Relaxed structures: Pm-3m CsCl(100) on Fd-3m Si(100)

8 cells of CsCl(100) on 9 of Si(100), with [01-1] along [011]; the film is strained by −0.5% and −0.5% in the plane and +0.0% along its normal. The learned potential PET-MAD placed the film on the substrate, for up to three pairs of terminations. DFT then relaxed up to 6 Å on each side of the interface, with the rest of the substrate held and the rest of the film rigid, and the same atoms of each slab alone.

The interface (40 Cl, 40 Cs, 18 H and 153 Si atoms), relaxed in r2SCAN+rVV10:
251
Lattice="11.5209 0 0 0 11.5209 0 0 0 57.6" pbc="T T F"
H 1.923 1.66 6.58
H 5.763 1.66 6.58
H 9.603 1.66 6.58
H 1.923 5.5 6.58
H 5.763 5.5 6.58
H 9.603 5.5 6.58
H 1.923 9.34 6.58
H 5.763 9.34 6.58
H 9.603 9.34 6.58
H 1.915 3.691 7.73
H 5.755 3.691 7.73
H 9.595 3.691 7.73
H 1.915 7.531 7.73
H 5.755 7.531 7.73
H 9.595 7.531 7.73
H 1.915 11.371 7.73
H 5.755 11.371 7.73
H 9.595 11.371 7.73
Si 1.92 2.223 7.954
Si 5.76 2.223 7.954
Si 9.6 2.223 7.954
Si 1.92 6.063 7.954
Si 5.76 6.063 7.954
Si 9.6 6.063 7.954
Si 1.92 9.904 7.954
Si 5.76 9.904 7.954
Si 9.6 9.904 7.954
Si 3.839 1.896 9.245
Si 7.679 1.896 9.245
Si 11.52 1.896 9.245
Si 3.839 5.736 9.245
Si 7.679 5.736 9.245
Si 11.52 5.736 9.245
Si 3.839 9.576 9.245
Si 7.679 9.576 9.245
Si 11.52 9.576 9.245
Si 0 3.818 10.602
Si 3.841 3.818 10.602
Si 7.681 3.818 10.602
Si 0 7.658 10.602
Si 3.841 7.658 10.602
Si 7.681 7.658 10.602
Si 0 11.498 10.602
Si 3.841 11.498 10.602
Si 7.681 11.498 10.602
Si 1.92 0.002 11.958
Si 5.76 0.002 11.958
Si 9.6 0.002 11.958
Si 1.92 3.842 11.958
Si 5.76 3.842 11.958
Si 9.6 3.842 11.958
Si 1.92 7.683 11.958
Si 5.76 7.683 11.958
Si 9.6 7.683 11.958
Si 1.92 1.92 13.312
Si 5.76 1.92 13.312
Si 9.601 1.92 13.312
Si 1.92 5.76 13.312
Si 5.76 5.76 13.312
Si 9.601 5.76 13.312
Si 1.92 9.601 13.312
Si 5.76 9.601 13.312
Si 9.601 9.601 13.312
Si 0 1.92 14.67
Si 3.84 1.92 14.67
Si 7.681 1.92 14.67
Si 0 5.76 14.67
Si 3.84 5.76 14.67
Si 7.681 5.76 14.67
Si 0 9.601 14.67
Si 3.84 9.601 14.67
Si 7.681 9.601 14.67
Si 0 0 16.028
Si 3.84 0 16.028
Si 7.681 0 16.028
Si 0 3.84 16.028
Si 3.84 3.84 16.028
Si 7.681 3.84 16.028
Si 0 7.681 16.028
Si 3.84 7.681 16.028
Si 7.681 7.681 16.028
Si 1.92 0 17.386
Si 5.76 0 17.386
Si 9.601 0 17.386
Si 1.92 3.84 17.386
Si 5.76 3.84 17.386
Si 9.601 3.84 17.386
Si 1.92 7.681 17.386
Si 5.76 7.681 17.386
Si 9.601 7.681 17.386
Si 1.92 1.92 18.743
Si 5.76 1.92 18.743
Si 9.601 1.92 18.743
Si 1.92 5.76 18.743
Si 5.76 5.76 18.743
Si 9.601 5.76 18.743
Si 1.92 9.601 18.743
Si 5.76 9.601 18.743
Si 9.601 9.601 18.743
Si 0 1.92 20.101
Si 3.84 1.92 20.101
Si 7.681 1.92 20.101
Si 0 5.76 20.101
Si 3.84 5.76 20.101
Si 7.681 5.76 20.101
Si 0 9.601 20.101
Si 3.84 9.601 20.101
Si 7.681 9.601 20.101
Si 0 0 21.459
Si 3.84 0 21.459
Si 7.681 0 21.459
Si 0 3.84 21.459
Si 3.84 3.84 21.459
Si 7.681 3.84 21.459
Si 0 7.681 21.459
Si 3.84 7.681 21.459
Si 7.681 7.681 21.459
Si 1.92 0 22.817
Si 5.76 0 22.817
Si 9.601 0 22.817
Si 1.92 3.84 22.817
Si 5.76 3.84 22.817
Si 9.601 3.84 22.817
Si 1.92 7.681 22.817
Si 5.76 7.681 22.817
Si 9.601 7.681 22.817
Si 1.92 1.92 24.174
Si 5.76 1.92 24.174
Si 9.601 1.92 24.174
Si 1.92 5.76 24.174
Si 5.76 5.76 24.174
Si 9.601 5.76 24.174
Si 1.92 9.601 24.174
Si 5.76 9.601 24.174
Si 9.601 9.601 24.174
Si 0.02 5.776 25.435
Si 7.674 1.87 25.545
Si 11.516 1.914 25.468
Si 7.681 5.763 25.513
Si 0.008 9.61 25.481
Si 7.673 9.634 25.539
Si 3.828 1.97 25.619
Si 3.834 5.78 25.607
Si 3.831 9.541 25.616
Si 0.052 3.854 26.742
Si 0.095 7.669 26.748
Si 11.437 0.026 26.843
Si 7.649 3.817 26.826
Si 7.675 7.699 26.837
Si 3.81 11.513 26.923
Si 7.578 11.506 27.001
Si 3.887 3.914 27.064
Si 3.858 7.625 27.11
Si 9.64 3.91 28.011
Si 9.683 7.621 28.007
Si 1.846 11.424 28.241
Si 1.826 4.047 28.332
Si 9.547 11.468 28.331
Si 5.912 3.909 28.399
Si 1.766 7.628 28.378
Si 5.93 7.611 28.394
Si 5.629 11.49 28.403
Si 1.136 1.949 29.008
Si 10.283 2.002 29.194
Si 10.419 9.469 29.251
Si 9.805 5.762 29.393
Si 1.241 9.608 29.607
Si 6.178 1.916 29.667
Si 6.216 9.57 29.709
Si 0.978 5.792 29.815
Si 6.678 5.758 29.801
Cl 4.188 2.492 30.896
Cl 4.292 8.898 30.931
Cl 9.842 2.557 31.291
Cl 9.763 8.829 31.294
Cs 4.006 5.722 32.296
Cs 1.32 2.905 32.763
Cs 9.802 5.705 32.894
Cs 1.279 8.479 32.922
Cs 4.123 11.447 32.922
Cs 6.885 2.963 32.961
Cs 6.898 8.441 32.988
Cs 9.697 11.446 33.134
Cl 1.181 11.483 34.805
Cl 4.034 2.848 34.915
Cl 9.833 2.845 34.948
Cl 1.191 5.651 34.855
Cl 4.049 8.555 34.949
Cl 6.89 11.468 34.943
Cl 6.912 5.695 34.956
Cl 9.826 8.553 34.986
Cs 1.161 2.822 36.97
Cs 6.921 2.822 36.97
Cs 4.041 5.702 36.97
Cs 9.801 5.702 36.97
Cs 1.161 8.582 36.97
Cs 6.921 8.582 36.97
Cs 4.041 11.463 36.97
Cs 9.801 11.463 36.97
Cl 4.041 2.822 39.016
Cl 9.801 2.822 39.016
Cl 1.161 5.702 39.016
Cl 6.921 5.702 39.016
Cl 4.041 8.582 39.016
Cl 9.801 8.582 39.016
Cl 1.161 11.463 39.016
Cl 6.921 11.463 39.016
Cs 1.161 2.822 41.063
Cs 6.921 2.822 41.063
Cs 4.041 5.702 41.063
Cs 9.801 5.702 41.063
Cs 1.161 8.582 41.063
Cs 6.921 8.582 41.063
Cs 4.041 11.463 41.063
Cs 9.801 11.463 41.063
Cl 4.041 2.822 43.11
Cl 9.801 2.822 43.11
Cl 1.161 5.702 43.11
Cl 6.921 5.702 43.11
Cl 4.041 8.582 43.11
Cl 9.801 8.582 43.11
Cl 1.161 11.463 43.11
Cl 6.921 11.463 43.11
Cs 1.161 2.822 45.156
Cs 6.921 2.822 45.156
Cs 4.041 5.702 45.156
Cs 9.801 5.702 45.156
Cs 1.161 8.582 45.156
Cs 6.921 8.582 45.156
Cs 4.041 11.463 45.156
Cs 9.801 11.463 45.156
Cl 1.155 5.699 47.115
Cl 6.915 5.699 47.115
Cl 1.155 11.459 47.115
Cl 6.915 11.459 47.115
Cl 4.038 2.82 47.265
Cl 9.799 2.82 47.265
Cl 4.038 8.581 47.265
Cl 9.799 8.581 47.265
Cs 1.161 2.819 49.252
Cs 6.921 2.819 49.252
Cs 4.049 5.707 49.261
Cs 9.81 5.707 49.261
Cs 1.161 8.579 49.252
Cs 6.921 8.579 49.252
Cs 4.049 11.468 49.261
Cs 9.81 11.468 49.261
Cl 1.169 5.703 50.954
Cl 6.929 5.703 50.954
Cl 1.169 11.463 50.954
Cl 6.929 11.463 50.954

The strained slab of Pm-3m CsCl(100) alone (40 Cl and 40 Cs atoms), relaxed in r2SCAN+rVV10:
80
Lattice="11.5209 0 0 0 11.5209 0 0 0 33.6" pbc="T T F"
Cl 3.889 2.888 6.948
Cl 9.65 2.886 6.953
Cl 9.657 8.645 6.955
Cl 3.893 8.652 6.952
Cs 3.9 0.008 8.604
Cs 9.662 0.005 8.607
Cs 1.013 2.878 8.598
Cs 6.768 2.877 8.595
Cs 3.902 5.769 8.599
Cs 9.662 5.764 8.609
Cs 1.015 8.636 8.606
Cs 6.775 8.642 8.601
Cl 1.023 5.756 10.558
Cl 6.781 5.758 10.557
Cl 1.021 11.518 10.56
Cl 6.781 11.52 10.557
Cl 3.899 2.879 10.768
Cl 9.659 2.877 10.771
Cl 3.9 8.639 10.771
Cl 9.659 8.639 10.771
Cs 1.021 2.879 12.717
Cs 6.781 2.879 12.717
Cs 3.901 5.759 12.717
Cs 9.662 5.759 12.717
Cs 1.021 8.639 12.717
Cs 6.781 8.639 12.717
Cs 3.901 11.519 12.717
Cs 9.662 11.519 12.717
Cl 3.901 2.879 14.764
Cl 9.662 2.879 14.764
Cl 1.021 5.759 14.764
Cl 6.781 5.759 14.764
Cl 3.901 8.639 14.764
Cl 9.662 8.639 14.764
Cl 1.021 11.519 14.764
Cl 6.781 11.519 14.764
Cs 1.021 2.879 16.811
Cs 6.781 2.879 16.811
Cs 3.901 5.759 16.811
Cs 9.662 5.759 16.811
Cs 1.021 8.639 16.811
Cs 6.781 8.639 16.811
Cs 3.901 11.519 16.811
Cs 9.662 11.519 16.811
Cl 3.901 2.879 18.857
Cl 9.662 2.879 18.857
Cl 1.021 5.759 18.857
Cl 6.781 5.759 18.857
Cl 3.901 8.639 18.857
Cl 9.662 8.639 18.857
Cl 1.021 11.519 18.857
Cl 6.781 11.519 18.857
Cs 1.021 2.879 20.904
Cs 6.781 2.879 20.904
Cs 3.901 5.759 20.904
Cs 9.662 5.759 20.904
Cs 1.021 8.639 20.904
Cs 6.781 8.639 20.904
Cs 3.901 11.519 20.904
Cs 9.662 11.519 20.904
Cl 1.015 5.755 22.863
Cl 6.776 5.755 22.863
Cl 1.015 11.516 22.863
Cl 6.776 11.516 22.863
Cl 3.898 2.877 23.013
Cl 9.659 2.877 23.013
Cl 3.898 8.638 23.013
Cl 9.659 8.638 23.013
Cs 3.91 0.004 25.008
Cs 9.67 0.004 25.008
Cs 1.021 2.875 25
Cs 6.782 2.875 25
Cs 3.91 5.764 25.008
Cs 9.67 5.764 25.008
Cs 1.021 8.636 25
Cs 6.782 8.636 25
Cl 1.029 -0.001 26.702
Cl 6.789 -0.001 26.702
Cl 1.029 5.759 26.702
Cl 6.789 5.759 26.702

The interface (40 Cl, 40 Cs, 18 H and 153 Si atoms), relaxed in r2SCAN+rVV10:
251
Lattice="11.5209 0 0 0 11.5209 0 0 0 60.48" pbc="T T F"
H 1.923 1.66 7.213
H 5.763 1.66 7.213
H 9.603 1.66 7.213
H 1.923 5.5 7.213
H 5.763 5.5 7.213
H 9.603 5.5 7.213
H 1.923 9.34 7.213
H 5.763 9.34 7.213
H 9.603 9.34 7.213
H 1.915 3.691 8.363
H 5.755 3.691 8.363
H 9.595 3.691 8.363
H 1.915 7.531 8.363
H 5.755 7.531 8.363
H 9.595 7.531 8.363
H 1.915 11.371 8.363
H 5.755 11.371 8.363
H 9.595 11.371 8.363
Si 1.92 2.223 8.586
Si 5.76 2.223 8.586
Si 9.6 2.223 8.586
Si 1.92 6.063 8.586
Si 5.76 6.063 8.586
Si 9.6 6.063 8.586
Si 1.92 9.904 8.586
Si 5.76 9.904 8.586
Si 9.6 9.904 8.586
Si 3.839 1.896 9.877
Si 7.679 1.896 9.877
Si 11.52 1.896 9.877
Si 3.839 5.736 9.877
Si 7.679 5.736 9.877
Si 11.52 5.736 9.877
Si 3.839 9.576 9.877
Si 7.679 9.576 9.877
Si 11.52 9.576 9.877
Si 0 3.818 11.234
Si 3.841 3.818 11.234
Si 7.681 3.818 11.234
Si 0 7.658 11.234
Si 3.841 7.658 11.234
Si 7.681 7.658 11.234
Si 0 11.498 11.234
Si 3.841 11.498 11.234
Si 7.681 11.498 11.234
Si 1.92 0.002 12.59
Si 5.76 0.002 12.59
Si 9.6 0.002 12.59
Si 1.92 3.842 12.59
Si 5.76 3.842 12.59
Si 9.6 3.842 12.59
Si 1.92 7.683 12.59
Si 5.76 7.683 12.59
Si 9.6 7.683 12.59
Si 1.92 1.92 13.945
Si 5.76 1.92 13.945
Si 9.601 1.92 13.945
Si 1.92 5.76 13.945
Si 5.76 5.76 13.945
Si 9.601 5.76 13.945
Si 1.92 9.601 13.945
Si 5.76 9.601 13.945
Si 9.601 9.601 13.945
Si 0 1.92 15.302
Si 3.84 1.92 15.302
Si 7.681 1.92 15.302
Si 0 5.76 15.302
Si 3.84 5.76 15.302
Si 7.681 5.76 15.302
Si 0 9.601 15.302
Si 3.84 9.601 15.302
Si 7.681 9.601 15.302
Si 0 0 16.66
Si 3.84 0 16.66
Si 7.681 0 16.66
Si 0 3.84 16.66
Si 3.84 3.84 16.66
Si 7.681 3.84 16.66
Si 0 7.681 16.66
Si 3.84 7.681 16.66
Si 7.681 7.681 16.66
Si 1.92 0 18.018
Si 5.76 0 18.018
Si 9.601 0 18.018
Si 1.92 3.84 18.018
Si 5.76 3.84 18.018
Si 9.601 3.84 18.018
Si 1.92 7.681 18.018
Si 5.76 7.681 18.018
Si 9.601 7.681 18.018
Si 1.92 1.92 19.376
Si 5.76 1.92 19.376
Si 9.601 1.92 19.376
Si 1.92 5.76 19.376
Si 5.76 5.76 19.376
Si 9.601 5.76 19.376
Si 1.92 9.601 19.376
Si 5.76 9.601 19.376
Si 9.601 9.601 19.376
Si 0 1.92 20.733
Si 3.84 1.92 20.733
Si 7.681 1.92 20.733
Si 0 5.76 20.733
Si 3.84 5.76 20.733
Si 7.681 5.76 20.733
Si 0 9.601 20.733
Si 3.84 9.601 20.733
Si 7.681 9.601 20.733
Si 0 0 22.091
Si 3.84 0 22.091
Si 7.681 0 22.091
Si 0 3.84 22.091
Si 3.84 3.84 22.091
Si 7.681 3.84 22.091
Si 0 7.681 22.091
Si 3.84 7.681 22.091
Si 7.681 7.681 22.091
Si 1.92 0 23.449
Si 5.76 0 23.449
Si 9.601 0 23.449
Si 1.92 3.84 23.449
Si 5.76 3.84 23.449
Si 9.601 3.84 23.449
Si 1.92 7.681 23.449
Si 5.76 7.681 23.449
Si 9.601 7.681 23.449
Si 1.92 1.92 24.807
Si 5.76 1.92 24.807
Si 9.601 1.92 24.807
Si 1.92 5.76 24.807
Si 5.76 5.76 24.807
Si 9.601 5.76 24.807
Si 1.92 9.601 24.807
Si 5.76 9.601 24.807
Si 9.601 9.601 24.807
Si 7.681 1.918 26.093
Si 7.681 5.769 26.09
Si 7.697 9.593 26.1
Si 3.848 1.924 26.214
Si 11.506 1.91 26.202
Si 3.848 5.752 26.216
Si 11.505 5.775 26.2
Si 3.851 9.595 26.217
Si 11.51 9.596 26.2
Si 7.649 3.846 27.394
Si 7.688 7.675 27.434
Si 7.695 11.519 27.411
Si 0.005 3.846 27.558
Si 3.907 3.836 27.636
Si 3.881 7.673 27.628
Si 11.495 7.688 27.603
Si 3.879 11.519 27.617
Si 11.5 11.509 27.591
Si 9.549 3.867 28.845
Si 5.87 0.084 28.908
Si 5.905 3.848 28.927
Si 5.862 7.559 28.942
Si 9.526 7.801 28.94
Si 9.528 11.412 28.912
Si 1.877 3.841 28.983
Si 1.876 7.683 29.002
Si 1.875 11.503 28.992
Si 8.578 1.897 29.616
Si 8.546 5.811 29.66
Si 6.73 9.587 29.694
Si 2.823 1.917 29.974
Si 2.833 5.752 30
Si 2.862 9.597 30.009
Si 6.357 1.948 30.282
Si 6.306 5.709 30.37
Si 8.988 9.621 30.381
Cs 10.297 1.554 33.28
Cs 4.594 7.423 33.334
Cs 10.333 7.375 33.297
Cs 4.567 1.65 33.45
Cl 1.637 1.621 34.945
Cl 10.346 4.474 34.893
Cl 1.686 7.392 34.926
Cl 7.491 1.62 35.001
Cl 4.581 4.548 35.023
Cl 7.486 7.397 34.965
Cl 10.354 10.244 34.959
Cl 4.59 10.268 35.019
Cs 1.691 4.512 36.851
Cs 7.484 4.515 36.855
Cs 1.704 10.265 36.869
Cs 7.479 10.263 36.878
Cs 4.594 1.634 37.2
Cs 10.349 1.629 37.156
Cs 4.593 7.39 37.167
Cs 10.352 7.385 37.153
Cl 1.711 1.629 39.086
Cl 7.472 1.629 39.086
Cl 4.591 4.509 39.086
Cl 10.352 4.509 39.086
Cl 1.711 7.389 39.086
Cl 7.472 7.389 39.086
Cl 4.591 10.27 39.086
Cl 10.352 10.27 39.086
Cs 4.591 1.629 41.133
Cs 10.352 1.629 41.133
Cs 1.711 4.509 41.133
Cs 7.472 4.509 41.133
Cs 4.591 7.389 41.133
Cs 10.352 7.389 41.133
Cs 1.711 10.27 41.133
Cs 7.472 10.27 41.133
Cl 1.711 1.629 43.18
Cl 7.472 1.629 43.18
Cl 4.591 4.509 43.18
Cl 10.352 4.509 43.18
Cl 1.711 7.389 43.18
Cl 7.472 7.389 43.18
Cl 4.591 10.27 43.18
Cl 10.352 10.27 43.18
Cs 4.591 1.629 45.226
Cs 10.352 1.629 45.226
Cs 1.711 4.509 45.226
Cs 7.472 4.509 45.226
Cs 4.591 7.389 45.226
Cs 10.352 7.389 45.226
Cs 1.711 10.27 45.226
Cs 7.472 10.27 45.226
Cl 1.711 1.629 47.273
Cl 7.472 1.629 47.273
Cl 4.591 4.509 47.273
Cl 10.352 4.509 47.273
Cl 1.711 7.389 47.273
Cl 7.472 7.389 47.273
Cl 4.591 10.27 47.273
Cl 10.352 10.27 47.273
Cs 1.711 4.507 49.208
Cs 7.471 4.507 49.208
Cs 1.711 10.267 49.208
Cs 7.471 10.267 49.208
Cs 4.59 1.626 49.483
Cs 10.351 1.626 49.483
Cs 4.59 7.386 49.483
Cs 10.351 7.386 49.483
Cl 1.711 1.613 51.419
Cl 7.471 1.613 51.419
Cl 4.59 4.505 51.419
Cl 10.35 4.505 51.419
Cl 1.711 7.374 51.419
Cl 7.471 7.374 51.419
Cl 4.59 10.265 51.419
Cl 10.35 10.265 51.419
Cs 1.707 4.492 53.102
Cs 7.467 4.492 53.102
Cs 1.707 10.252 53.102
Cs 7.467 10.252 53.102

The strained slab of Pm-3m CsCl(100) alone (40 Cl and 40 Cs atoms), relaxed in r2SCAN+rVV10:
80
Lattice="11.5209 0 0 0 11.5209 0 0 0 33.6" pbc="T T F"
Cs 4.619 1.633 6.963
Cs 10.378 1.637 6.958
Cs 4.619 7.395 6.963
Cs 10.377 7.391 6.96
Cl 1.739 1.639 8.576
Cl 7.501 1.639 8.577
Cl 4.623 4.516 8.577
Cl 10.384 4.514 8.579
Cl 1.739 7.399 8.574
Cl 7.501 7.398 8.579
Cl 4.622 10.276 8.579
Cl 10.379 10.277 8.563
Cs 1.747 4.521 10.489
Cs 7.505 4.518 10.489
Cs 1.735 10.28 10.485
Cs 7.507 10.282 10.491
Cs 4.629 1.641 10.801
Cs 10.394 1.64 10.8
Cs 4.629 7.401 10.8
Cs 10.388 7.396 10.8
Cl 1.752 1.641 12.717
Cl 7.513 1.641 12.717
Cl 4.633 4.521 12.717
Cl 10.393 4.521 12.717
Cl 1.752 7.401 12.717
Cl 7.513 7.401 12.717
Cl 4.633 10.282 12.717
Cl 10.393 10.282 12.717
Cs 4.633 1.641 14.763
Cs 10.393 1.641 14.763
Cs 1.752 4.521 14.763
Cs 7.513 4.521 14.763
Cs 4.633 7.401 14.763
Cs 10.393 7.401 14.763
Cs 1.752 10.282 14.763
Cs 7.513 10.282 14.763
Cl 1.752 1.641 16.81
Cl 7.513 1.641 16.81
Cl 4.633 4.521 16.81
Cl 10.393 4.521 16.81
Cl 1.752 7.401 16.81
Cl 7.513 7.401 16.81
Cl 4.633 10.282 16.81
Cl 10.393 10.282 16.81
Cs 4.633 1.641 18.857
Cs 10.393 1.641 18.857
Cs 1.752 4.521 18.857
Cs 7.513 4.521 18.857
Cs 4.633 7.401 18.857
Cs 10.393 7.401 18.857
Cs 1.752 10.282 18.857
Cs 7.513 10.282 18.857
Cl 1.752 1.641 20.903
Cl 7.513 1.641 20.903
Cl 4.633 4.521 20.903
Cl 10.393 4.521 20.903
Cl 1.752 7.401 20.903
Cl 7.513 7.401 20.903
Cl 4.633 10.282 20.903
Cl 10.393 10.282 20.903
Cs 1.752 4.519 22.839
Cs 7.513 4.519 22.839
Cs 1.752 10.279 22.839
Cs 7.513 10.279 22.839
Cs 4.632 1.638 23.114
Cs 10.392 1.638 23.114
Cs 4.632 7.398 23.114
Cs 10.392 7.398 23.114
Cl 1.752 1.626 25.049
Cl 7.512 1.626 25.049
Cl 4.631 4.517 25.049
Cl 10.391 4.517 25.049
Cl 1.752 7.386 25.049
Cl 7.512 7.386 25.049
Cl 4.631 10.277 25.049
Cl 10.391 10.277 25.049
Cs 1.748 4.504 26.732
Cs 7.509 4.504 26.732
Cs 1.748 10.264 26.732
Cs 7.509 10.264 26.732
